Relaxed surfaces of Mn2B (Fddd)

Miller indices refer to the conventional cell with roughly a = 4.2 Å, b = 7.3 Å, c = 14.6 Å. A slab's termination, or an adsorbate's site, needn't be the most stable one. Unless it was free, the lattice is the bulk crystal's, which may come from another functional.

A (013) slab with Cl added as an adsorbate (40 B, 1 Cl and 80 Mn atoms, net moment 4.5 μB), relaxed in r2SCAN with the first 64 atoms held:
121
Lattice="8.303 0 0 0 13.1171 0 0 0 23.3574" pbc="T T F"
Mn 1.549 4.629 5.947
Mn 5.701 4.629 5.947
Mn 2.602 11.187 5.947
Mn 6.754 11.187 5.947
B 0.445 1.384 6.021
B 4.596 1.384 6.021
B 3.707 7.943 6.021
B 7.858 7.943 6.021
Mn 2.547 0.824 6.152
Mn 6.698 0.824 6.152
Mn 1.605 7.383 6.152
Mn 5.756 7.383 6.152
Mn 3.557 3.048 6.547
Mn 7.708 3.048 6.547
Mn 0.595 9.606 6.547
Mn 4.746 9.606 6.547
B 1.465 2.626 6.63
B 5.616 2.626 6.63
Mn 3.653 5.808 6.63
Mn 7.805 5.808 6.63
B 2.687 9.184 6.63
B 6.838 9.184 6.63
Mn 0.498 12.366 6.63
Mn 4.65 12.366 6.63
B 2.688 4.385 7.967
B 6.839 4.385 7.967
B 1.464 10.943 7.967
B 5.615 10.943 7.967
Mn 0.525 1.281 8.134
Mn 4.677 1.281 8.134
Mn 3.626 7.84 8.134
Mn 7.778 7.84 8.134
Mn 0.568 3.942 8.433
Mn 4.72 3.942 8.433
Mn 1.541 6.173 8.357
Mn 5.693 6.173 8.357
Mn 3.583 10.501 8.433
Mn 7.735 10.501 8.433
Mn 2.61 12.732 8.357
Mn 6.762 12.732 8.357
Mn 2.576 2.299 8.685
Mn 6.728 2.299 8.685
Mn 1.575 8.858 8.685
Mn 5.727 8.858 8.685
B 3.625 5.755 8.851
B 7.776 5.755 8.851
B 0.527 12.314 8.851
B 4.678 12.314 8.851
B 3.59 0.811 9.975
B 7.742 0.811 9.975
B 0.561 7.37 9.975
B 4.713 7.37 9.975
Mn 2.629 4.273 10.134
Mn 6.78 4.273 10.134
Mn 1.523 10.832 10.134
Mn 5.674 10.832 10.134
Mn 1.544 0.381 10.445
Mn 5.695 0.381 10.445
Mn 0.532 2.645 10.412
Mn 4.683 2.645 10.412
Mn 2.608 6.94 10.445
Mn 6.759 6.94 10.445
Mn 3.62 9.204 10.412
Mn 7.771 9.204 10.412
Mn 0.553 5.315 10.726
Mn 4.705 5.309 10.721
Mn 3.605 11.871 10.734
Mn 7.75 11.867 10.725
B 2.642 2.217 10.885
B 6.788 2.219 10.873
B 1.51 8.777 10.883
B 5.665 8.77 10.878
B 1.554 3.83 12.003
B 5.701 3.824 12.006
B 2.597 10.38 11.995
B 6.751 10.377 12.001
Mn 3.653 0.726 12.177
Mn 7.802 0.731 12.154
Mn 0.497 7.287 12.177
Mn 4.639 7.287 12.152
Mn 2.652 5.65 12.429
Mn 6.786 5.648 12.416
Mn 1.507 12.204 12.423
Mn 5.664 12.194 12.448
Mn 3.623 3.415 12.51
Mn 7.769 3.418 12.498
Mn 4.679 9.948 12.522
Mn 0.521 9.976 12.501
Mn 1.556 1.743 12.72
Mn 5.712 1.735 12.712
Mn 2.597 8.307 12.709
Mn 6.739 8.291 12.708
B 0.613 5.202 12.891
B 4.784 5.203 12.896
B 3.553 11.751 12.911
B 7.681 11.767 12.905
B 0.609 0.386 14.153
B 4.728 0.402 14.171
Mn 5.716 3.742 14.215
Mn 1.567 3.768 14.22
B 3.536 6.998 14.181
B 7.714 6.954 14.205
Mn 2.567 10.324 14.189
Mn 6.736 10.295 14.21
Mn 1.486 6.528 14.314
Mn 2.655 13.093 14.32
Mn 5.627 6.497 14.417
Mn 6.807 13.01 14.49
Mn 3.648 2.202 14.697
Mn 7.811 2.205 14.695
Mn 0.486 8.749 14.658
B 1.608 1.625 14.83
B 5.72 1.668 14.804
B 2.509 8.207 14.816
B 6.733 8.216 14.812
Mn 7.776 4.941 14.926
Mn 3.619 4.956 14.914
Mn 0.551 11.486 14.904
Mn 4.662 11.512 14.973
Mn 4.616 8.761 15.074
Cl 4.573 10.35 16.933

A (013) slab (40 B and 80 Mn atoms, net moment 3.7 μB), relaxed in r2SCAN with the first 64 atoms held:
120
Lattice="8.303 0 0 0 13.1171 0 0 0 23.3574" pbc="T T F"
Mn 1.549 4.629 5.947
Mn 5.701 4.629 5.947
Mn 2.602 11.187 5.947
Mn 6.754 11.187 5.947
B 0.445 1.384 6.021
B 4.596 1.384 6.021
B 3.707 7.943 6.021
B 7.858 7.943 6.021
Mn 2.547 0.824 6.152
Mn 6.698 0.824 6.152
Mn 1.605 7.383 6.152
Mn 5.756 7.383 6.152
Mn 3.557 3.048 6.547
Mn 7.708 3.048 6.547
Mn 0.595 9.606 6.547
Mn 4.746 9.606 6.547
B 1.465 2.626 6.63
B 5.616 2.626 6.63
Mn 3.653 5.808 6.63
Mn 7.805 5.808 6.63
B 2.687 9.184 6.63
B 6.838 9.184 6.63
Mn 0.498 12.366 6.63
Mn 4.65 12.366 6.63
B 2.688 4.385 7.967
B 6.839 4.385 7.967
B 1.464 10.943 7.967
B 5.615 10.943 7.967
Mn 0.525 1.281 8.134
Mn 4.677 1.281 8.134
Mn 3.626 7.84 8.134
Mn 7.778 7.84 8.134
Mn 0.568 3.942 8.433
Mn 4.72 3.942 8.433
Mn 1.541 6.173 8.357
Mn 5.693 6.173 8.357
Mn 3.583 10.501 8.433
Mn 7.735 10.501 8.433
Mn 2.61 12.732 8.357
Mn 6.762 12.732 8.357
Mn 2.576 2.299 8.685
Mn 6.728 2.299 8.685
Mn 1.575 8.858 8.685
Mn 5.727 8.858 8.685
B 3.625 5.755 8.851
B 7.776 5.755 8.851
B 0.527 12.314 8.851
B 4.678 12.314 8.851
B 3.59 0.811 9.975
B 7.742 0.811 9.975
B 0.561 7.37 9.975
B 4.713 7.37 9.975
Mn 2.629 4.273 10.134
Mn 6.78 4.273 10.134
Mn 1.523 10.832 10.134
Mn 5.674 10.832 10.134
Mn 1.544 0.381 10.445
Mn 5.695 0.381 10.445
Mn 0.532 2.645 10.412
Mn 4.683 2.645 10.412
Mn 2.608 6.94 10.445
Mn 6.759 6.94 10.445
Mn 3.62 9.204 10.412
Mn 7.771 9.204 10.412
Mn 0.551 5.314 10.727
Mn 4.704 5.309 10.725
Mn 3.601 11.873 10.727
Mn 7.751 11.868 10.725
B 2.642 2.216 10.884
B 6.787 2.217 10.874
B 1.51 8.776 10.884
B 5.668 8.774 10.873
B 1.555 3.827 12.001
B 5.7 3.825 12.007
B 2.596 10.386 11.999
B 6.756 10.384 12.008
Mn 3.655 0.724 12.181
Mn 7.807 0.733 12.151
Mn 0.496 7.283 12.18
Mn 4.647 7.291 12.151
Mn 2.651 5.644 12.427
Mn 6.782 5.646 12.423
Mn 1.5 12.205 12.426
Mn 5.674 12.204 12.424
Mn 3.626 3.412 12.51
Mn 7.769 3.413 12.5
Mn 0.527 9.97 12.51
Mn 4.686 9.973 12.501
Mn 1.558 1.742 12.714
Mn 5.712 1.731 12.714
Mn 2.595 8.3 12.715
Mn 6.743 8.289 12.713
B 0.615 5.196 12.891
B 4.776 5.208 12.905
B 3.533 11.757 12.889
B 7.681 11.767 12.905
B 0.626 0.383 14.154
B 4.739 0.397 14.232
Mn 5.717 3.737 14.216
Mn 1.573 3.76 14.213
B 3.526 6.944 14.159
B 7.716 6.953 14.227
Mn 2.58 10.318 14.21
Mn 6.742 10.295 14.217
Mn 1.485 6.521 14.318
Mn 2.67 13.078 14.321
Mn 5.641 6.457 14.46
Mn 6.813 13.015 14.465
Mn 3.657 2.191 14.68
Mn 7.818 2.198 14.702
Mn 0.496 8.747 14.677
Mn 4.638 8.756 14.709
B 1.618 1.63 14.822
B 5.726 1.665 14.82
B 2.533 8.191 14.823
B 6.732 8.221 14.821
Mn 3.611 4.929 14.93
Mn 7.787 4.928 14.914
Mn 0.544 11.486 14.931
Mn 4.668 11.485 14.908

A (013) slab with Cl added as an adsorbate (40 B, 1 Cl and 80 Mn atoms, net moment 8.6 μB), relaxed in r2SCAN with the first 64 atoms held:
121
Lattice="8.303 0 0 0 13.1171 0 0 0 23.3574" pbc="T T F"
Mn 1.549 4.629 5.947
Mn 5.701 4.629 5.947
Mn 2.602 11.187 5.947
Mn 6.754 11.187 5.947
B 0.445 1.384 6.021
B 4.596 1.384 6.021
B 3.707 7.943 6.021
B 7.858 7.943 6.021
Mn 2.547 0.824 6.152
Mn 6.698 0.824 6.152
Mn 1.605 7.383 6.152
Mn 5.756 7.383 6.152
Mn 3.557 3.048 6.547
Mn 7.708 3.048 6.547
Mn 0.595 9.606 6.547
Mn 4.746 9.606 6.547
B 1.465 2.626 6.63
B 5.616 2.626 6.63
Mn 3.653 5.808 6.63
Mn 7.805 5.808 6.63
B 2.687 9.184 6.63
B 6.838 9.184 6.63
Mn 0.498 12.366 6.63
Mn 4.65 12.366 6.63
B 2.688 4.385 7.967
B 6.839 4.385 7.967
B 1.464 10.943 7.967
B 5.615 10.943 7.967
Mn 0.525 1.281 8.134
Mn 4.677 1.281 8.134
Mn 3.626 7.84 8.134
Mn 7.778 7.84 8.134
Mn 0.568 3.942 8.433
Mn 4.72 3.942 8.433
Mn 1.541 6.173 8.357
Mn 5.693 6.173 8.357
Mn 3.583 10.501 8.433
Mn 7.735 10.501 8.433
Mn 2.61 12.732 8.357
Mn 6.762 12.732 8.357
Mn 2.576 2.299 8.685
Mn 6.728 2.299 8.685
Mn 1.575 8.858 8.685
Mn 5.727 8.858 8.685
B 3.625 5.755 8.851
B 7.776 5.755 8.851
B 0.527 12.314 8.851
B 4.678 12.314 8.851
B 3.59 0.811 9.975
B 7.742 0.811 9.975
B 0.561 7.37 9.975
B 4.713 7.37 9.975
Mn 2.629 4.273 10.134
Mn 6.78 4.273 10.134
Mn 1.523 10.832 10.134
Mn 5.674 10.832 10.134
Mn 1.544 0.381 10.445
Mn 5.695 0.381 10.445
Mn 0.532 2.645 10.412
Mn 4.683 2.645 10.412
Mn 2.608 6.94 10.445
Mn 6.759 6.94 10.445
Mn 3.62 9.204 10.412
Mn 7.771 9.204 10.412
Mn 0.55 5.313 10.73
Mn 4.698 5.315 10.735
Mn 3.603 11.874 10.73
Mn 7.752 11.872 10.728
B 2.64 2.214 10.882
B 6.788 2.22 10.873
B 1.512 8.778 10.876
B 5.664 8.776 10.873
B 1.555 3.814 11.996
B 5.703 3.82 12.001
B 2.599 10.381 12.004
B 6.754 10.386 12.008
Mn 3.669 0.734 12.166
Mn 7.804 0.734 12.151
Mn 0.496 7.287 12.162
Mn 4.645 7.297 12.159
Mn 6.776 5.653 12.434
Mn 1.514 12.208 12.421
Mn 5.675 12.208 12.432
Mn 3.626 3.391 12.533
Mn 7.777 3.419 12.492
Mn 2.644 5.637 12.457
Mn 0.529 9.976 12.502
Mn 4.683 9.977 12.506
Mn 1.565 1.721 12.705
Mn 5.716 1.729 12.711
Mn 2.584 8.288 12.711
Mn 6.739 8.286 12.707
B 0.621 5.196 12.906
B 4.762 5.193 12.919
B 3.521 11.752 12.901
B 7.689 11.764 12.912
B 0.602 0.356 14.147
B 3.546 6.944 14.13
B 4.747 0.421 14.192
Mn 1.56 3.709 14.192
Mn 5.731 3.726 14.185
B 7.697 6.932 14.168
Mn 2.586 10.283 14.207
Mn 6.745 10.279 14.207
Mn 2.667 13.019 14.429
Mn 1.489 6.418 14.497
Mn 5.651 6.432 14.489
Mn 6.799 12.98 14.48
Mn 7.802 2.161 14.594
Mn 0.512 8.731 14.645
Mn 4.663 8.74 14.674
B 1.541 1.628 14.81
B 5.749 1.662 14.795
B 2.59 8.212 14.803
B 6.746 8.209 14.81
Mn 7.761 4.883 14.914
Mn 4.686 11.471 14.927
Mn 3.656 2.183 15.023
Mn 3.604 4.916 14.972
Mn 0.548 11.452 14.957
Cl 3.705 3.731 16.903

A (013) slab with H added as an adsorbate (40 B, 1 H and 80 Mn atoms, net moment 8.4 μB), relaxed in r2SCAN with the first 64 atoms held:
121
Lattice="8.303 0 0 0 13.1171 0 0 0 23.3574" pbc="T T F"
Mn 1.549 4.629 5.947
Mn 5.701 4.629 5.947
Mn 2.602 11.187 5.947
Mn 6.754 11.187 5.947
B 0.445 1.384 6.021
B 4.596 1.384 6.021
B 3.707 7.943 6.021
B 7.858 7.943 6.021
Mn 2.547 0.824 6.152
Mn 6.698 0.824 6.152
Mn 1.605 7.383 6.152
Mn 5.756 7.383 6.152
Mn 3.557 3.048 6.547
Mn 7.708 3.048 6.547
Mn 0.595 9.606 6.547
Mn 4.746 9.606 6.547
B 1.465 2.626 6.63
B 5.616 2.626 6.63
Mn 3.653 5.808 6.63
Mn 7.805 5.808 6.63
B 2.687 9.184 6.63
B 6.838 9.184 6.63
Mn 0.498 12.366 6.63
Mn 4.65 12.366 6.63
B 2.688 4.385 7.967
B 6.839 4.385 7.967
B 1.464 10.943 7.967
B 5.615 10.943 7.967
Mn 0.525 1.281 8.134
Mn 4.677 1.281 8.134
Mn 3.626 7.84 8.134
Mn 7.778 7.84 8.134
Mn 0.568 3.942 8.433
Mn 4.72 3.942 8.433
Mn 1.541 6.173 8.357
Mn 5.693 6.173 8.357
Mn 3.583 10.501 8.433
Mn 7.735 10.501 8.433
Mn 2.61 12.732 8.357
Mn 6.762 12.732 8.357
Mn 2.576 2.299 8.685
Mn 6.728 2.299 8.685
Mn 1.575 8.858 8.685
Mn 5.727 8.858 8.685
B 3.625 5.755 8.851
B 7.776 5.755 8.851
B 0.527 12.314 8.851
B 4.678 12.314 8.851
B 3.59 0.811 9.975
B 7.742 0.811 9.975
B 0.561 7.37 9.975
B 4.713 7.37 9.975
Mn 2.629 4.273 10.134
Mn 6.78 4.273 10.134
Mn 1.523 10.832 10.134
Mn 5.674 10.832 10.134
Mn 1.544 0.381 10.445
Mn 5.695 0.381 10.445
Mn 0.532 2.645 10.412
Mn 4.683 2.645 10.412
Mn 2.608 6.94 10.445
Mn 6.759 6.94 10.445
Mn 3.62 9.204 10.412
Mn 7.771 9.204 10.412
Mn 0.548 5.313 10.732
Mn 4.701 5.312 10.729
Mn 3.601 11.872 10.73
Mn 7.754 11.873 10.731
B 2.637 2.22 10.875
B 6.791 2.214 10.876
B 1.513 8.776 10.874
B 5.665 8.777 10.876
B 1.556 3.82 11.999
B 5.704 3.819 12
B 2.599 10.384 12.007
B 6.749 10.38 12.004
Mn 3.657 0.734 12.156
Mn 7.818 0.735 12.166
Mn 0.491 7.293 12.156
Mn 4.644 7.288 12.158
Mn 2.633 5.65 12.431
Mn 6.785 5.642 12.431
Mn 1.52 12.207 12.433
Mn 5.665 12.207 12.424
Mn 3.625 3.416 12.496
Mn 7.776 3.403 12.515
Mn 0.529 9.976 12.508
Mn 4.68 9.975 12.505
Mn 1.564 1.728 12.713
Mn 5.72 1.725 12.707
Mn 2.585 8.286 12.708
Mn 6.737 8.28 12.712
B 0.62 5.198 12.91
B 4.771 5.2 12.907
B 3.532 11.762 12.912
B 7.673 11.754 12.903
B 0.6 0.409 14.196
B 4.762 0.365 14.166
Mn 1.593 3.733 14.187
Mn 5.696 3.721 14.2
B 3.544 6.933 14.168
B 7.697 6.924 14.174
Mn 2.595 10.278 14.211
Mn 6.743 10.278 14.207
Mn 6.819 13.003 14.446
Mn 1.493 6.429 14.475
Mn 5.648 6.421 14.479
Mn 2.653 12.986 14.479
Mn 3.652 2.167 14.621
Mn 4.663 8.729 14.65
Mn 0.511 8.732 14.671
B 5.714 1.637 14.81
B 1.579 1.666 14.803
Mn 7.806 2.204 14.829
B 2.594 8.207 14.813
B 6.741 8.206 14.81
Mn 3.613 4.893 14.941
Mn 7.76 4.871 14.907
Mn 0.536 11.461 14.931
Mn 4.7 11.448 14.95
H 7.768 3.51 15.946
